Relaxed structures from a DFT study of TiF4 adsorbed on bare α-Al2O3(0001)

They can include metastable forms and reference structures, such as a clean host or a free molecule. Learned potentials proposed many of the starting structures, and made any amorphous part.

A slab (Al56F4O84Ti), relaxed in r2SCAN+rVV10 with the first 35 atoms held:
145
Lattice="12.5758 0 0 -6.2879 10.891 0 0 0 24" pbc="T T F"
Al 0.001 0 5
Al 8.085 1.556 5
Al 3.594 3.112 5
Al -0.897 4.668 5
Al 7.187 6.224 5
Al 2.696 7.78 5
Al -1.796 9.335 5
O 11.002 0.59 5.137
O 1.299 1.069 5.137
O 3.871 1.453 5.137
O 6.511 2.146 5.137
O 9.383 2.625 5.137
O -0.621 3.009 5.137
O 2.019 3.702 5.137
O 4.892 4.181 5.137
O 7.464 4.565 5.137
O -2.472 5.258 5.137
O 0.401 5.737 5.137
O 2.972 6.121 5.137
O 5.612 6.814 5.137
O -4.091 7.293 5.137
O -1.519 7.677 5.137
O 1.121 8.369 5.137
O 3.994 8.848 5.137
O 6.565 9.233 5.137
O -3.37 9.925 5.137
O -0.498 10.404 5.137
O 2.074 10.789 5.137
Al 5.391 1.038 6.002
Al 0.899 2.594 6.002
Al 8.984 4.149 6.002
Al 4.492 5.705 6.002
Al 0.001 7.261 6.002
Al -4.49 8.817 6.002
Al 3.594 10.373 6.002
Al 2.696 0.519 6.278
Al 10.778 2.076 6.283
Al 6.292 3.631 6.283
Al 1.796 5.188 6.284
Al -2.695 6.74 6.283
Al 5.39 8.296 6.284
Al 0.901 9.855 6.284
O 4.28 0.062 7.279
O 6.793 0.556 7.285
O 9.592 0.93 7.283
O -0.216 1.62 7.277
O 2.299 2.12 7.279
O 5.105 2.491 7.277
O 7.872 3.175 7.274
O 10.383 3.674 7.274
O 0.615 4.048 7.285
O 3.373 4.736 7.279
O 5.892 5.232 7.283
O 8.696 5.599 7.274
O -1.108 6.285 7.283
O 1.404 6.786 7.289
O 4.202 7.158 7.289
O 6.967 7.844 7.285
O -3.089 8.338 7.277
O -0.279 8.715 7.279
O 2.481 9.395 7.288
O 4.993 9.889 7.279
O -4.78 10.266 7.279
Al 8.088 1.563 8.179
Al 3.595 3.123 8.152
Al -0.905 4.667 8.179
Al 7.192 6.218 8.179
Al 2.696 7.78 8.189
Al -1.787 9.329 8.153
Al 6.279 10.887 8.152
Al 5.414 1.04 8.597
Al 0.885 2.613 8.597
Al 8.984 4.149 8.584
Al 4.495 5.716 8.59
Al 0.009 7.253 8.59
Al -4.5 8.795 8.598
Al 3.583 10.37 8.59
O 1.121 0.964 9.443
O 3.869 1.661 9.443
O -3.19 9.823 9.443
O 8.361 0.1 9.49
O 11.176 0.474 9.459
O 6.706 2.041 9.451
O 9.202 2.532 9.476
O -0.628 3.231 9.451
O 2.204 3.561 9.503
O 4.704 4.089 9.459
O 7.474 4.769 9.476
O -2.301 5.147 9.476
O 0.226 5.635 9.49
O 2.985 6.322 9.497
O 5.788 6.713 9.49
O 8.296 7.176 9.451
O -1.505 7.886 9.459
O 1.289 8.258 9.497
O 3.814 8.759 9.497
O 6.595 9.463 9.503
O -0.712 10.315 9.503
Al 2.696 0.519 10.242
Al 10.784 2.083 10.46
Al 6.294 3.624 10.46
Al 1.793 5.163 10.504
Al -2.702 6.741 10.46
Al 5.413 8.307 10.504
Al 0.881 9.87 10.504
Al -0.006 0.019 10.728
Al 3.615 3.109 10.727
Al -1.808 9.319 10.728
Al 8.065 1.551 10.764
Al -0.882 4.652 10.764
Al 7.193 6.245 10.764
Al 2.696 7.78 10.772
O -0.376 1.549 11.538
O 5.124 2.665 11.538
O -2.948 8.235 11.538
O 6.92 0.462 11.636
O 9.603 1.138 11.613
O 7.683 3.08 11.626
O -2.016 3.558 11.626
O 0.634 4.205 11.637
O 3.203 4.605 11.639
O 6.066 5.119 11.613
O 8.708 5.811 11.626
O -1.293 6.191 11.613
O 1.573 6.665 11.639
O 4.222 7.365 11.639
O 6.822 7.781 11.636
O -0.307 8.928 11.639
O 2.292 9.309 11.639
O 5.192 9.806 11.639
O 2.488 1.932 11.674
O -4.712 10.524 11.676
O -2.264 10.884 11.675
Al 8.984 4.149 11.763
Al 4.49 5.7 11.774
Al -0.003 7.266 11.774
Al 3.6 10.374 11.774
Al 5.407 1.084 12.115
Al 0.852 2.583 12.114
Al -4.458 8.78 12.115
Ti 2.697 0.518 13.148
F 4.606 1.159 13.671
F 1.189 1.85 13.671
F -3.991 9.437 13.671
F 2.698 0.518 14.911
